Relaxed surfaces of C3Zr4Pt2 (P-3m1)

Miller indices refer to the conventional cell with roughly a = 3.4 Å, c = 13.7 Å. A slab's termination, or an adsorbate's site, needn't be the most stable one. Unless it was free, the lattice is the bulk crystal's, which may come from another functional.

A (0001) slab with F added as an adsorbate (12 C, 1 F, 8 Pt and 16 Zr atoms), relaxed in r2SCAN with the first 20 atoms held:
37
Lattice="6.622 0 0 -3.311 5.7348 0 0 0 27.0914" pbc="T T F"
Pt 1.655 0.956 6.315
Pt 4.966 0.956 6.315
Pt 0 3.823 6.315
Pt 3.311 3.823 6.315
Zr 0 0 8.268
Zr 3.311 0 8.268
Zr -1.655 2.867 8.268
Zr 1.655 2.867 8.268
C 0 1.912 9.515
C 3.311 1.912 9.515
C -1.655 4.779 9.515
C 1.655 4.779 9.515
Zr 1.655 0.956 10.966
Zr 4.966 0.956 10.966
Zr 0 3.823 10.966
Zr 3.311 3.823 10.966
C 0 0 12.296
C 3.311 0 12.296
C -1.655 2.867 12.296
C 1.655 2.867 12.296
Zr 0 1.91 13.623
Zr 3.311 1.912 13.606
Zr -1.657 4.78 13.623
Zr 1.657 4.78 13.623
C 1.626 0.939 15.098
C 4.996 0.939 15.098
C 0 3.823 15.051
C 3.311 3.858 15.098
Zr 3.311 0.011 16.285
Zr 1.665 2.862 16.285
Zr 4.957 2.862 16.285
Zr 0 0 16.365
Pt 3.311 1.912 18.216
Pt 0 2.294 18.361
Pt -1.324 4.588 18.361
Pt 1.324 4.588 18.361
F 0 0 18.601

A (0001) slab (12 C, 8 Pt and 16 Zr atoms), relaxed in r2SCAN with the first 20 atoms held:
36
Lattice="6.622 0 0 -3.311 5.7348 0 0 0 27.0914" pbc="T T F"
Pt 1.655 0.956 6.315
Pt 4.966 0.956 6.315
Pt 0 3.823 6.315
Pt 3.311 3.823 6.315
Zr 0 0 8.268
Zr 3.311 0 8.268
Zr -1.655 2.867 8.268
Zr 1.655 2.867 8.268
C 0 1.912 9.515
C 3.311 1.912 9.515
C -1.655 4.779 9.515
C 1.655 4.779 9.515
Zr 1.655 0.956 10.966
Zr 4.966 0.956 10.966
Zr 0 3.823 10.966
Zr 3.311 3.823 10.966
C 0 0 12.296
C 3.311 0 12.296
C -1.655 2.867 12.296
C 1.655 2.867 12.296
Zr 0 1.911 13.627
Zr 3.311 1.912 13.626
Zr -1.656 4.779 13.627
Zr 1.656 4.779 13.627
C 1.654 0.955 15.076
C 4.968 0.955 15.076
C 0 3.823 15.074
C 3.311 3.824 15.076
Zr 0 0 16.332
Zr 3.311 0 16.323
Zr -1.656 2.867 16.323
Zr 1.656 2.867 16.323
Pt 0 1.927 18.275
Pt 3.311 1.912 18.273
Pt -1.642 4.771 18.275
Pt 1.642 4.771 18.275
